Relaxed structures from a DFT study of an O vacancy near the interface of amorphous Al2O3 on β-Ga2O3(-201)

They can include metastable forms and reference structures, such as a clean host or a free molecule. Learned potentials proposed many of the starting structures, and made any amorphous part.

A periodic cell (Al96Ga120O323), relaxed in HSE06:
539
Lattice="10.9108 10.5813 0 -10.2616 10.5813 0 0 0 25.3893" pbc="T T T"
Al 0.464 9.943 0.023
Al 0.788 20.523 0.022
Ga -4.624 8.689 0.112
Ga 5.967 8.691 0.112
Ga 3.671 6.666 0.216
Ga 3.991 17.242 0.212
Ga -0.711 2.262 0.346
Ga -0.401 12.856 0.33
Ga 1.689 4.246 0.425
Ga -2.421 10.719 0.411
Ga 8.159 10.732 0.421
Ga 2.003 14.821 0.439
O 3.372 4.864 0.823
O -5.146 6.944 0.766
O 5.442 6.951 0.775
O 3.689 15.439 0.818
O -2.987 9.081 1.025
O 7.603 9.084 1.024
O 0.692 16.083 1.048
O 0.99 2.677 1.066
O 0.4 5.523 1.063
O -5.821 9.955 1.106
O 4.759 9.959 1.104
O 1.294 13.255 1.072
O -2.195 6.137 1.164
O -0.672 11.058 1.165
O 9.92 11.054 1.17
O -6.362 12.5 1.225
O 4.201 12.494 1.237
O -4.07 14.601 1.201
O 6.528 14.6 1.159
O -1.887 16.714 1.167
O 2.608 7.697 1.291
O -0.102 8.5 1.315
O -8.738 10.432 1.315
O 1.843 10.432 1.316
O -3.6 12.021 1.273
O 6.974 12.019 1.261
O 2.93 18.273 1.289
O 0.223 19.079 1.314
O -1.771 3.387 1.417
O -1.484 13.955 1.417
Ga -4.142 5.89 2.009
Ga -3.819 16.483 2.022
Ga 4.656 14.346 2.08
Ga -5.93 14.357 2.092
Ga 1.035 7.194 2.248
Ga -1.902 8.028 2.18
Ga -7.372 9.279 2.156
Ga 3.211 9.283 2.163
Ga -8.193 12.188 2.224
Ga 2.389 12.187 2.225
Ga 1.355 17.78 2.249
Ga -1.577 18.614 2.181
Ga -5.202 11.374 2.414
Ga 5.387 11.379 2.414
Ga -1.213 4.95 2.477
Ga -2.998 13.491 2.54
Ga 7.59 13.485 2.478
Ga -0.89 15.531 2.466
Ga 0.249 10.113 2.621
Ga 0.578 20.696 2.624
O 4.929 5.325 3.127
O -3.479 7.367 3.138
O 7.111 7.374 3.146
O 3.073 13.8 3.148
O 5.251 15.899 3.111
O 2.757 3.217 3.15
O -0.696 6.719 3.26
O -6.951 10.978 3.294
O 3.635 10.973 3.297
O -4.762 13.102 3.349
O 5.823 13.11 3.333
O -0.372 17.3 3.257
O -2.924 4.64 3.36
O 2.07 6.035 3.431
O -6.305 8.189 3.416
O 4.284 8.194 3.42
O 1.478 8.838 3.411
O -1.339 9.456 3.442
O 9.249 9.46 3.443
O -2.592 15.225 3.379
O 2.39 16.613 3.423
O 1.803 19.42 3.41
O 0.617 1.087 3.473
O -4.136 10.258 3.509
O 6.451 10.261 3.509
O 0.941 11.663 3.476
O -0.066 3.932 3.567
O -1.937 12.343 3.618
O 8.645 12.351 3.6
O 0.251 14.511 3.562
Ga 3.777 6.506 3.962
Ga -4.606 8.537 4.011
Ga 5.981 8.544 4.015
Ga 4.1 17.08 3.952
Ga -0.583 2.27 4.149
Ga 1.655 4.362 4.067
Ga 1.973 14.943 4.065
Ga -2.475 10.678 4.163
Ga 8.113 10.689 4.156
Ga -0.253 12.848 4.156
Ga -0.827 6.88 5.135
Ga -0.502 17.462 5.133
Ga -3.023 4.766 5.21
Ga -7.066 11.101 5.155
Ga 3.521 11.1 5.156
Ga -4.882 13.224 5.21
Ga 5.706 13.226 5.194
Ga -2.694 15.35 5.228
Ga 1.382 8.955 5.252
Ga 1.709 19.535 5.252
O -1.317 5.205 5.723
O 0.855 7.278 5.738
O -7.514 9.43 5.743
O 3.07 9.431 5.747
O -5.366 11.534 5.718
O 5.222 11.538 5.713
O 7.402 13.661 5.748
O -0.988 15.789 5.729
O 1.18 17.858 5.734
O -3.183 13.661 5.753
O 1.501 4.484 5.933
O 3.672 6.604 5.868
O -4.718 8.702 5.895
O 5.868 8.706 5.899
O 1.825 15.065 5.931
O 3.996 17.182 5.86
O -0.71 2.388 5.997
O -4.169 5.955 5.957
O -1.97 8.051 5.957
O 0.212 10.163 5.994
O -2.573 10.834 6.002
O 8.015 10.837 5.997
O -8.193 12.292 5.973
O 2.392 12.291 5.974
O -0.384 12.97 6.002
O -6.03 14.419 5.957
O 4.557 14.416 5.951
O -3.845 16.539 5.965
O -1.645 18.632 5.957
O 0.538 20.744 5.992
Ga -6.484 8.351 6.939
Ga 4.101 8.353 6.944
Ga 5.18 15.962 6.946
Ga 0.506 1.135 6.989
Ga 2.681 3.252 6.979
Ga -0.295 4.143 6.988
Ga 4.854 5.384 6.953
Ga 1.902 6.234 6.959
Ga -3.53 7.488 6.961
Ga 7.057 7.492 6.965
Ga -1.351 9.587 6.993
Ga 9.236 9.588 6.99
Ga -4.329 10.481 6.979
Ga 6.257 10.484 6.975
Ga 0.832 11.716 6.992
Ga -2.153 12.608 7.021
Ga 8.432 12.609 7.016
Ga 3.008 13.833 6.976
Ga 0.032 14.725 6.993
Ga 2.228 16.814 6.956
O 2.524 7.786 7.949
O 2.85 18.367 7.944
O 0.919 2.905 7.996
O -1.858 3.578 8.005
O 3.106 5.028 7.992
O 0.346 5.665 7.995
O -5.309 7.127 7.976
O 5.277 7.13 7.981
O -3.128 9.23 7.994
O 7.46 9.232 7.993
O -5.873 9.894 7.971
O 4.713 9.898 7.971
O -0.946 11.362 8.009
O 9.641 11.362 8.006
O -3.719 12.031 7.999
O 6.868 12.031 7.998
O 1.245 13.486 7.998
O -1.533 14.161 8.007
O 3.431 15.608 7.988
O 0.675 16.247 7.998
O -2.498 6.423 8.219
O -0.312 8.522 8.224
O -8.715 10.644 8.219
O 1.871 10.645 8.222
O -6.535 12.771 8.213
O 4.051 12.772 8.212
O -4.366 14.901 8.218
O 6.22 14.901 8.215
O -2.172 17.006 8.221
O 0.014 19.104 8.222
Ga -3.008 4.763 8.806
Ga -0.806 6.849 8.795
Ga 1.384 8.962 8.776
Ga -7.019 11.087 8.764
Ga 3.567 11.089 8.765
Ga -4.857 13.229 8.795
Ga 5.73 13.229 8.793
Ga -2.684 15.346 8.809
Ga -0.48 17.431 8.795
Ga 1.71 19.543 8.774
Ga -5.408 7.249 9.846
Ga 5.178 7.25 9.85
Ga 0.797 3.04 9.858
Ga 2.988 5.149 9.864
Ga -3.231 9.359 9.86
Ga 7.355 9.36 9.859
Ga -1.059 11.488 9.868
Ga 9.528 11.488 9.865
Ga 1.122 13.622 9.86
Ga 3.312 15.73 9.86
O 0.314 1.354 10.402
O 2.498 3.466 10.401
O 4.68 5.583 10.432
O -3.718 7.68 10.419
O 6.869 7.681 10.421
O -1.541 9.804 10.413
O 9.046 9.804 10.411
O 0.639 11.935 10.404
O 2.823 14.047 10.401
O 5.004 16.164 10.429
O -0.361 4.232 10.637
O -6.571 8.432 10.625
O 4.015 8.433 10.627
O 1.265 9.085 10.635
O -4.391 10.565 10.618
O 6.196 10.566 10.618
O -7.132 11.212 10.624
O 3.455 11.213 10.625
O -2.216 12.687 10.64
O 8.371 12.687 10.639
O -0.037 14.814 10.638
O 1.59 19.666 10.633
O -3.106 4.888 10.672
O 1.837 6.333 10.673
O -0.909 6.985 10.661
O -4.959 13.348 10.657
O 5.627 13.348 10.656
O -2.781 15.47 10.675
O 2.162 16.914 10.671
O -0.584 17.567 10.661
Ga -5.939 9.98 11.626
Ga 4.648 9.981 11.627
Ga -8.903 10.858 11.628
Ga 1.683 10.859 11.63
Ga -3.776 12.105 11.649
Ga 6.811 12.106 11.649
Ga -1.914 3.653 11.659
Ga 0.264 5.762 11.687
Ga -2.691 6.629 11.713
Ga 2.461 7.87 11.667
Ga -0.497 8.733 11.668
Ga -6.724 12.99 11.665
Ga 3.862 12.991 11.665
Ga -1.59 14.235 11.66
Ga -4.558 15.109 11.714
Ga 6.028 15.109 11.711
Ga 0.588 16.344 11.687
Ga -2.366 17.212 11.714
Ga 2.786 18.451 11.665
Ga -0.172 19.315 11.667
O 0.119 10.291 12.619
O -8.277 12.393 12.628
O 2.31 12.394 12.629
O 0.443 20.873 12.618
O -4.262 6.07 12.697
O -2.061 8.179 12.656
O -7.708 9.61 12.668
O 2.878 9.61 12.669
O -5.527 11.753 12.716
O 5.059 11.755 12.716
O -3.329 13.88 12.739
O 7.258 13.88 12.738
O -6.135 14.542 12.657
O 4.452 14.543 12.657
O -3.938 16.653 12.698
O -1.736 18.761 12.657
O -0.87 2.579 12.835
O -1.463 5.418 12.773
O 0.686 7.539 12.788
O -4.901 8.912 12.837
O 5.686 8.913 12.838
O -2.739 11.027 12.84
O 7.848 11.028 12.841
O -0.546 13.16 12.835
O -1.138 16 12.773
O 1.011 18.121 12.787
O 1.301 4.678 12.857
O 1.625 15.26 12.857
O 3.467 6.845 12.956
O 3.791 17.426 12.955
Ga 0.824 3 13.391
Ga -3.218 9.353 13.418
Ga 7.369 9.354 13.418
Ga -1.042 11.483 13.351
Ga 9.545 11.483 13.351
Ga 1.148 13.582 13.391
Ga 2.968 5.15 13.459
Ga -5.422 7.272 13.466
Ga 5.165 7.273 13.468
Ga 3.293 15.731 13.458
Al -7.791 9.731 14.437
Al 2.796 9.732 14.438
Al -5.59 11.789 14.521
Al 4.997 11.79 14.522
Al -3.369 13.959 14.539
Al 7.217 13.961 14.537
Al -1.439 5.494 14.597
Al 0.564 7.644 14.604
Al -1.115 16.077 14.597
Al 0.888 18.226 14.603
O -6.135 10.151 14.939
O 4.452 10.152 14.94
O -3.962 12.338 14.997
O 6.625 12.34 14.998
O -2.035 3.875 15.073
O 0.195 5.976 15.116
O -8.962 10.825 15.143
O 1.624 10.824 15.143
O -1.709 14.457 15.071
O 0.519 16.559 15.116
O 0.741 2.905 15.217
O 2.165 8.239 15.161
O -1.173 11.558 15.186
O 9.414 11.561 15.186
O 1.065 13.485 15.216
O -4.588 15.108 15.212
O 5.997 15.109 15.213
O 2.488 18.82 15.161
O 2.883 5.038 15.265
O -2.563 6.674 15.317
O -5.237 7.372 15.31
O 5.349 7.373 15.311
O -3.316 9.489 15.257
O 7.27 9.492 15.257
O 3.206 15.621 15.265
O -2.24 17.257 15.318
O -0.597 8.756 15.403
O -6.731 12.886 15.361
O 3.856 12.888 15.363
O -0.273 19.338 15.404
Al -4.142 6.069 15.918
Al -3.819 16.649 15.918
Al -8.403 12.289 16.008
Al 2.182 12.29 16.007
Al -2.95 11.258 16.115
Al 7.636 11.256 16.115
Al -6.195 14.475 16.107
Al 4.389 14.478 16.108
Al -0.937 2.731 16.21
Al -5.017 9.053 16.165
Al 5.571 9.054 16.166
Al -0.083 10.357 16.173
Al 10.502 10.357 16.175
Al -0.613 13.314 16.21
Al 1.372 5.16 16.45
Al -2.124 8.295 16.43
Al 8.462 8.295 16.432
Al 1.695 15.744 16.451
Al 2.34 8.317 16.966
Al 2.662 18.899 16.966
O 0.112 1.374 17.122
O -4.619 10.705 17.056
O 5.967 10.709 17.056
O 0.436 11.955 17.12
O -2.287 12.846 17.051
O 8.3 12.842 17.058
O -0.09 4.171 17.183
O -1.867 10.207 17.238
O 8.721 10.209 17.238
O 0.236 14.753 17.183
O 1.506 6.789 17.345
O -3.832 8.077 17.339
O 6.755 8.084 17.34
O -6.635 9.046 17.255
O 3.951 9.048 17.255
O 1.829 17.372 17.348
O 2.667 4.188 17.434
O -3.654 5.248 17.392
O 2.992 14.774 17.435
O -3.335 15.834 17.394
O 1.041 9.463 17.45
O -7.656 11.612 17.545
O 2.93 11.613 17.544
O 1.365 20.045 17.451
O -1.274 7.19 17.708
O -5.162 14.098 17.668
O 5.424 14.102 17.672
O -0.953 17.773 17.71
Al -6.167 10.717 17.912
Al 4.418 10.719 17.911
Al -3.283 13.982 18.084
Al 7.303 13.985 18.081
Al -9.182 11.01 18.284
Al 1.403 11.011 18.283
Al -2.378 5.944 18.359
Al -2.059 16.527 18.363
Al 3.823 4.119 18.731
Al 0.331 7.411 18.692
Al 4.145 14.702 18.733
Al 0.651 17.993 18.697
Al -2.472 11.105 18.821
Al 8.116 11.116 18.821
Al -0.365 4.104 18.913
Al -0.043 14.687 18.913
O -2.117 4.256 18.971
O -1.794 14.836 18.965
Al -3.959 8.262 19.112
Al 6.629 8.27 19.113
O -3.634 12.485 19.156
O 6.951 12.497 19.164
O 0.121 5.74 19.56
O 2.109 7.907 19.623
O 0.441 16.323 19.56
O 2.432 18.489 19.627
O 4.172 5.566 19.667
O -3.108 6.796 19.721
O -5.662 8.338 19.713
O 4.925 8.34 19.713
O -3.039 9.619 19.706
O 7.546 9.631 19.706
O -5.894 11.022 19.663
O 4.692 11.023 19.661
O 4.499 16.145 19.675
O -2.787 17.384 19.723
O 0.46 2.876 19.863
O -0.278 8.578 19.919
O -1.125 11.253 19.894
O 9.46 11.266 19.897
O 0.782 13.452 19.856
O 0.043 19.165 19.921
O -9.102 10.757 19.953
O 1.485 10.757 19.952
O -6.774 13.518 20
O 3.808 13.521 20.002
Al 3.61 7.177 20.121
Al 3.932 17.758 20.124
Al -5.042 12.648 20.273
Al 5.539 12.647 20.277
Al 1.94 3.063 20.819
Al 1.234 9.106 20.837
Al -6.175 9.711 20.791
Al 4.414 9.713 20.791
Al 2.256 13.647 20.817
Al 1.555 19.686 20.841
Al -0.064 1.273 20.904
Al -1.524 9.591 20.86
Al 9.058 9.601 20.865
Al 0.256 11.855 20.9
O -4.437 14.312 20.929
O 6.13 14.298 20.978
Al 5.035 5.295 21.336
Al 0.333 5.805 21.309
Al 5.351 15.88 21.349
Al 0.63 16.383 21.315
Al -2.598 6.482 21.393
Al -2.274 17.068 21.396
O 1.684 4.653 21.671
O 1.988 15.236 21.666
O -1.345 5.225 21.838
O -6.492 6.866 21.806
O 4.093 6.855 21.804
O -7.674 9.426 21.764
O 2.915 9.424 21.762
O -1.039 15.81 21.832
O -1.933 8.015 21.915
O 0.018 10.226 21.915
O -1.62 18.611 21.918
O 0.336 20.818 21.918
O 1.562 1.823 21.954
O 0.909 7.305 22.003
O -4.828 12.069 21.969
O 5.728 12.053 21.973
O 1.89 12.404 21.952
O 1.221 17.886 22.004
O -4.178 6.24 22.078
O 6.409 6.236 22.084
O -5.05 9.329 22.085
O 5.538 9.319 22.083
O -1.097 2.204 22.244
O -0.776 12.769 22.238
O -2.436 10.51 22.331
O 8.143 10.535 22.332
Al 6.481 10.646 22.749
Al -4.095 10.654 22.744
Al -4.526 13.732 22.745
O 4.336 4.393 22.767
Al 5.482 7.645 22.823
Al -5.101 7.652 22.82
Al 5.926 13.713 22.763
O 4.607 14.989 22.772
Al -1.701 3.728 22.905
Al -1.53 14.262 22.885
Al 2.69 4.754 23.161
Al -0.989 11.212 23.199
Al 9.588 11.221 23.213
Al 2.964 15.341 23.165
O -3.399 3.692 23.495
Al -7.48 9.415 23.552
Al 3.101 9.412 23.551
Al 1.734 1.725 23.674
Al 0.983 7.362 23.731
Al -1.96 8.302 23.656
Al 2.047 12.305 23.673
Al 1.295 17.951 23.733
Al -1.638 18.881 23.662
O -3.669 7.981 23.982
O 6.915 7.973 23.986
O 2.075 3.411 24.142
O -7.2 11.125 24.093
O 3.367 11.116 24.1
O 2.358 13.996 24.146
O 2.21 6.127 24.209
O -0.721 7.046 24.238
O -6.317 8.168 24.185
O 4.266 8.163 24.184
O 2.52 16.717 24.213
O -0.406 17.622 24.241
O 1.527 8.946 24.261
O 1.853 19.532 24.26
O 0.239 1.028 24.358
O -0.843 4.149 24.415
O -1.172 9.73 24.405
O 9.418 9.727 24.403
O 0.554 11.605 24.355
O -4.913 13.029 24.399
O 5.589 12.996 24.408
O -0.625 14.704 24.4
O -4.393 10.511 24.499
O 6.184 10.498 24.501
O -2.022 12.27 24.674
O 8.583 12.252 24.684
Al -5.762 11.577 25.125
Al 4.804 11.552 25.143
Al 7.137 13.453 25.148
Al -1.003 5.664 25.296
Al -3.431 13.407 25.276
Al -0.718 16.227 25.277
